Relaxed structures from a DFT study of the etch step NF3(g) → F (on 1 Si) + NF2 (on 1 Si) (NF3 breaking its N-F bond) on bare Si(100), with buckled dimers (p(2×2))

They can include metastable forms and reference structures, such as a clean host or a free molecule. Learned potentials proposed many of the starting structures, and made any amorphous part.

A slab (F3H16NSi56), relaxed in r2SCAN+rVV10 with the first 32 atoms held:
76
Lattice="10.8715 0 0 0 10.8715 0 0 0 25" pbc="T T F"
H 0.814 0.797 6.007
H 6.227 0.815 6
H 1.92 1.904 6.007
H 7.338 1.927 6
H 3.515 3.532 6.007
H 8.969 3.509 6
H 4.622 4.638 6.007
H 10.08 4.62 6
H 6.25 6.233 6.007
H 0.791 6.251 6
H 7.356 7.339 6.007
H 1.903 7.362 6
H 3.533 8.945 6
H 8.951 8.968 6.007
H 4.644 10.056 6
H 10.057 10.074 6.007
Si 0 0 6.928
Si 5.436 0 6.928
Si 2.718 2.718 6.928
Si 8.154 2.718 6.928
Si 0 5.436 6.928
Si 5.436 5.436 6.928
Si 2.718 8.154 6.928
Si 8.154 8.154 6.928
Si 4.077 1.359 8.287
Si 9.513 1.359 8.287
Si 1.359 4.077 8.287
Si 6.795 4.077 8.287
Si 4.077 6.795 8.287
Si 9.513 6.795 8.287
Si 1.359 9.513 8.287
Si 6.795 9.513 8.287
Si 8.145 0.011 9.645
Si 5.482 2.673 9.644
Si 10.825 2.764 9.641
Si 2.707 5.445 9.645
Si 8.163 5.426 9.645
Si 0.045 8.107 9.644
Si 5.388 8.201 9.64
Si 2.728 10.862 9.644
Si 1.336 1.382 10.899
Si 4.098 4.055 10.904
Si 6.77 6.819 10.897
Si 9.534 9.491 10.904
Si 6.818 1.338 11.102
Si 9.492 4.098 11.099
Si 1.38 6.772 11.102
Si 4.055 9.534 11.098
Si 0.002 0.002 12.227
Si 2.715 2.716 12.227
Si 5.435 5.437 12.223
Si 8.153 8.154 12.223
Si 8.158 2.72 12.509
Si 10.87 5.432 12.509
Si 2.724 8.148 12.506
Si 5.442 10.865 12.505
Si 6.642 4.091 13.741
Si 9.499 6.948 13.741
Si 9.666 1.36 13.763
Si 4.082 1.504 13.753
Si 1.359 3.923 13.763
Si 4.24 6.8 13.764
Si 6.79 9.35 13.764
Si 1.213 9.506 13.754
Si 2.027 0.69 14.491
Si 3.421 4.743 14.483
Si 8.848 10.169 14.483
Si 7.478 6.112 14.598
Si 0.458 2.261 15.217
Si 4.99 3.168 15.193
Si 10.421 8.599 15.196
Si 5.862 7.728 15.26
F 9.125 4.461 16.575
N 8.154 5.433 16.622
F 7.191 4.879 17.415
F 8.71 6.395 17.416

A slab (F3H16NSi56), relaxed in r2SCAN+rVV10 with the first 32 atoms held:
76
Lattice="10.8715 0 0 0 10.8715 0 0 0 25" pbc="T T F"
H 0.814 0.797 6.007
H 6.227 0.815 6
H 1.92 1.904 6.007
H 7.338 1.927 6
H 3.515 3.532 6.007
H 8.969 3.509 6
H 4.622 4.638 6.007
H 10.08 4.62 6
H 6.25 6.233 6.007
H 0.791 6.251 6
H 7.356 7.339 6.007
H 1.903 7.362 6
H 3.533 8.945 6
H 8.951 8.968 6.007
H 4.644 10.056 6
H 10.057 10.074 6.007
Si 0 0 6.928
Si 5.436 0 6.928
Si 2.718 2.718 6.928
Si 8.154 2.718 6.928
Si 0 5.436 6.928
Si 5.436 5.436 6.928
Si 2.718 8.154 6.928
Si 8.154 8.154 6.928
Si 4.077 1.359 8.287
Si 9.513 1.359 8.287
Si 1.359 4.077 8.287
Si 6.795 4.077 8.287
Si 4.077 6.795 8.287
Si 9.513 6.795 8.287
Si 1.359 9.513 8.287
Si 6.795 9.513 8.287
Si 8.144 0.009 9.645
Si 5.483 2.67 9.644
Si 10.823 2.767 9.64
Si 2.709 5.445 9.645
Si 8.163 5.427 9.645
Si 0.048 8.106 9.644
Si 5.389 8.2 9.641
Si 2.727 10.862 9.644
Si 1.334 1.384 10.896
Si 4.1 4.054 10.902
Si 6.771 6.819 10.9
Si 9.535 9.489 10.902
Si 6.819 1.336 11.102
Si 9.49 4.099 11.101
Si 1.382 6.771 11.102
Si 4.056 9.534 11.099
Si 0 0.001 12.221
Si 2.717 2.717 12.222
Si 5.438 5.436 12.228
Si 8.154 8.152 12.228
Si 8.159 2.715 12.511
Si 0.003 5.43 12.511
Si 2.721 8.153 12.507
Si 5.437 10.868 12.508
Si 4.071 1.511 13.745
Si 1.206 9.518 13.743
Si 9.677 1.363 13.764
Si 1.355 3.913 13.764
Si 6.645 4.072 13.761
Si 4.229 6.795 13.763
Si 9.518 6.944 13.761
Si 6.795 9.36 13.763
Si 2.036 0.681 14.544
Si 3.414 4.732 14.484
Si 7.458 6.132 14.493
Si 8.858 10.175 14.483
Si 4.983 3.16 15.207
Si 5.887 7.703 15.219
Si 10.429 8.607 15.208
Si 0.441 2.277 15.252
N 2.916 10.657 16.814
F 2.772 9.302 16.974
F 4.261 10.842 17.006
F 2.372 0.287 17.964

A slab (F3H16NSi56), relaxed in r2SCAN+rVV10 with the first 32 atoms held:
76
Lattice="10.8715 0 0 0 10.8715 0 0 0 25" pbc="T T F"
H 0.814 0.797 6.007
H 6.227 0.815 6
H 1.92 1.904 6.007
H 7.338 1.927 6
H 3.515 3.532 6.007
H 8.969 3.509 6
H 4.622 4.638 6.007
H 10.08 4.62 6
H 6.25 6.233 6.007
H 0.791 6.251 6
H 7.356 7.339 6.007
H 1.903 7.362 6
H 3.533 8.945 6
H 8.951 8.968 6.007
H 4.644 10.056 6
H 10.057 10.074 6.007
Si 0 0 6.928
Si 5.436 0 6.928
Si 2.718 2.718 6.928
Si 8.154 2.718 6.928
Si 0 5.436 6.928
Si 5.436 5.436 6.928
Si 2.718 8.154 6.928
Si 8.154 8.154 6.928
Si 4.077 1.359 8.287
Si 9.513 1.359 8.287
Si 1.359 4.077 8.287
Si 6.795 4.077 8.287
Si 4.077 6.795 8.287
Si 9.513 6.795 8.287
Si 1.359 9.513 8.287
Si 6.795 9.513 8.287
Si 8.144 0.01 9.644
Si 5.483 2.67 9.64
Si 10.826 2.764 9.644
Si 2.708 5.445 9.644
Si 8.165 5.427 9.645
Si 0.046 8.107 9.641
Si 5.39 8.199 9.644
Si 2.727 10.861 9.645
Si 1.338 1.381 10.903
Si 4.101 4.052 10.897
Si 6.773 6.816 10.904
Si 9.536 9.49 10.899
Si 6.816 1.338 11.099
Si 9.491 4.1 11.102
Si 1.379 6.774 11.099
Si 4.054 9.534 11.102
Si 10.87 -0.001 12.226
Si 2.719 2.717 12.224
Si 5.437 5.434 12.222
Si 8.155 8.156 12.228
Si 5.429 0.007 12.506
Si 8.147 2.724 12.506
Si 0.001 5.439 12.509
Si 2.715 8.152 12.509
Si 1.371 3.923 13.743
Si 4.23 6.78 13.74
Si 9.659 1.365 13.754
Si 4.082 1.522 13.764
Si 6.632 4.072 13.764
Si 9.511 6.946 13.762
Si 6.788 9.368 13.755
Si 1.208 9.515 13.761
Si 2.023 0.706 14.484
Si 7.45 6.129 14.484
Si 8.842 10.182 14.493
Si 3.394 4.759 14.595
Si 0.448 2.274 15.2
Si 5.88 7.704 15.195
Si 10.414 8.612 15.209
Si 5.009 3.145 15.26
N 2.716 5.453 16.639
F 1.774 6.453 16.588
F 2.126 4.505 17.424
F 3.686 5.977 17.442

A slab (F3H18NSi56), relaxed in r2SCAN+rVV10 with the first 32 atoms held:
78
Lattice="10.8715 0 0 0 10.8715 0 0 0 25" pbc="T T F"
H 0.814 0.798 6.007
H 6.227 0.815 6
H 1.92 1.904 6.007
H 7.338 1.927 6
H 3.515 3.532 6.007
H 8.969 3.509 6
H 4.622 4.638 6.007
H 10.08 4.62 6
H 6.25 6.233 6.007
H 0.791 6.251 6
H 7.356 7.339 6.007
H 1.903 7.362 6
H 3.533 8.945 6
H 8.951 8.968 6.007
H 4.644 10.056 6
H 10.057 10.074 6.007
Si 0 0 6.928
Si 5.436 0 6.928
Si 2.718 2.718 6.928
Si 8.154 2.718 6.928
Si 0 5.436 6.928
Si 5.436 5.436 6.928
Si 2.718 8.154 6.928
Si 8.154 8.154 6.928
Si 4.077 1.359 8.287
Si 9.513 1.359 8.287
Si 1.359 4.077 8.287
Si 6.795 4.077 8.287
Si 4.077 6.795 8.287
Si 9.513 6.795 8.287
Si 1.359 9.513 8.287
Si 6.795 9.513 8.287
Si 8.135 0.019 9.639
Si 5.476 2.678 9.638
Si 10.843 2.746 9.649
Si 8.166 5.424 9.648
Si 2.701 5.453 9.64
Si 0.042 8.113 9.636
Si 5.408 8.183 9.649
Si 2.73 10.86 9.648
Si 1.35 1.366 10.937
Si 4.092 4.063 10.891
Si 6.788 6.804 10.937
Si 9.528 9.498 10.883
Si 6.804 1.35 11.098
Si 9.5 4.089 11.083
Si 1.37 6.784 11.095
Si 4.065 9.525 11.084
Si 10.83 0.006 12.23
Si 2.709 2.753 12.235
Si 5.401 5.446 12.235
Si 8.148 8.196 12.23
Si 8.166 2.718 12.495
Si 0 5.426 12.492
Si 2.728 8.154 12.492
Si 5.436 10.86 12.495
Si 4.033 1.462 13.732
Si 6.692 4.121 13.733
Si 9.467 6.9 13.728
Si 1.255 9.558 13.728
Si 9.619 1.315 13.755
Si 1.383 3.959 13.758
Si 4.196 6.771 13.758
Si 6.839 9.407 13.755
Si 1.949 0.769 14.502
Si 7.384 6.206 14.502
Si 3.202 4.952 14.869
Si 8.596 10.43 14.943
Si 4.896 3.257 14.983
Si 10.295 8.73 14.961
Si 0.384 2.318 15.162
Si 5.836 7.771 15.164
H 5.263 2.891 16.377
H 8.252 10.775 16.353
F 10.704 8.323 16.458
N 2.687 5.467 16.566
F 2.327 4.26 17.227
F 3.894 5.824 17.228

A slab (F3H16NSi56), relaxed in r2SCAN+rVV10 with the first 32 atoms held:
76
Lattice="10.8715 0 0 0 10.8715 0 0 0 25" pbc="T T F"
H 0.814 0.798 6.007
H 6.227 0.815 6
H 1.92 1.904 6.007
H 7.338 1.927 6
H 3.515 3.532 6.007
H 8.969 3.509 6
H 4.622 4.638 6.007
H 10.08 4.62 6
H 6.25 6.233 6.007
H 0.791 6.251 6
H 7.356 7.339 6.007
H 1.903 7.362 6
H 3.533 8.945 6
H 8.951 8.968 6.007
H 4.644 10.056 6
H 10.057 10.074 6.007
Si 0 0 6.928
Si 5.436 0 6.928
Si 2.718 2.718 6.928
Si 8.154 2.718 6.928
Si 0 5.436 6.928
Si 5.436 5.436 6.928
Si 2.718 8.154 6.928
Si 8.154 8.154 6.928
Si 4.077 1.359 8.287
Si 9.513 1.359 8.287
Si 1.359 4.077 8.287
Si 6.795 4.077 8.287
Si 4.077 6.795 8.287
Si 9.513 6.795 8.287
Si 1.359 9.513 8.287
Si 6.795 9.513 8.287
Si 8.135 0.019 9.639
Si 5.475 2.679 9.639
Si 10.844 2.746 9.647
Si 8.164 5.424 9.645
Si 2.703 5.451 9.645
Si 0.039 8.115 9.639
Si 5.409 8.182 9.647
Si 2.73 10.862 9.646
Si 1.35 1.367 10.936
Si 4.095 4.06 10.9
Si 6.788 6.804 10.936
Si 9.524 9.502 10.888
Si 6.804 1.35 11.095
Si 9.5 4.09 11.077
Si 1.37 6.785 11.095
Si 4.064 9.525 11.077
Si 10.83 0.007 12.235
Si 2.707 2.754 12.242
Si 5.4 5.448 12.242
Si 8.148 8.196 12.235
Si 8.169 2.717 12.487
Si 10.866 5.425 12.487
Si 2.729 8.159 12.487
Si 5.437 10.857 12.487
Si 4.041 1.451 13.735
Si 6.704 4.113 13.736
Si 9.468 6.895 13.726
Si 1.258 9.557 13.725
Si 9.622 1.331 13.754
Si 1.374 3.964 13.756
Si 4.191 6.78 13.756
Si 6.823 9.403 13.754
Si 1.951 0.771 14.489
Si 7.382 6.203 14.49
Si 4.879 3.274 14.926
Si 3.189 4.965 14.855
Si 10.295 8.73 14.947
Si 8.612 10.413 14.871
Si 0.389 2.322 15.163
Si 5.832 7.766 15.166
F 10.699 8.326 16.446
N 2.674 5.481 16.548
F 2.306 4.282 17.216
F 3.874 5.843 17.217
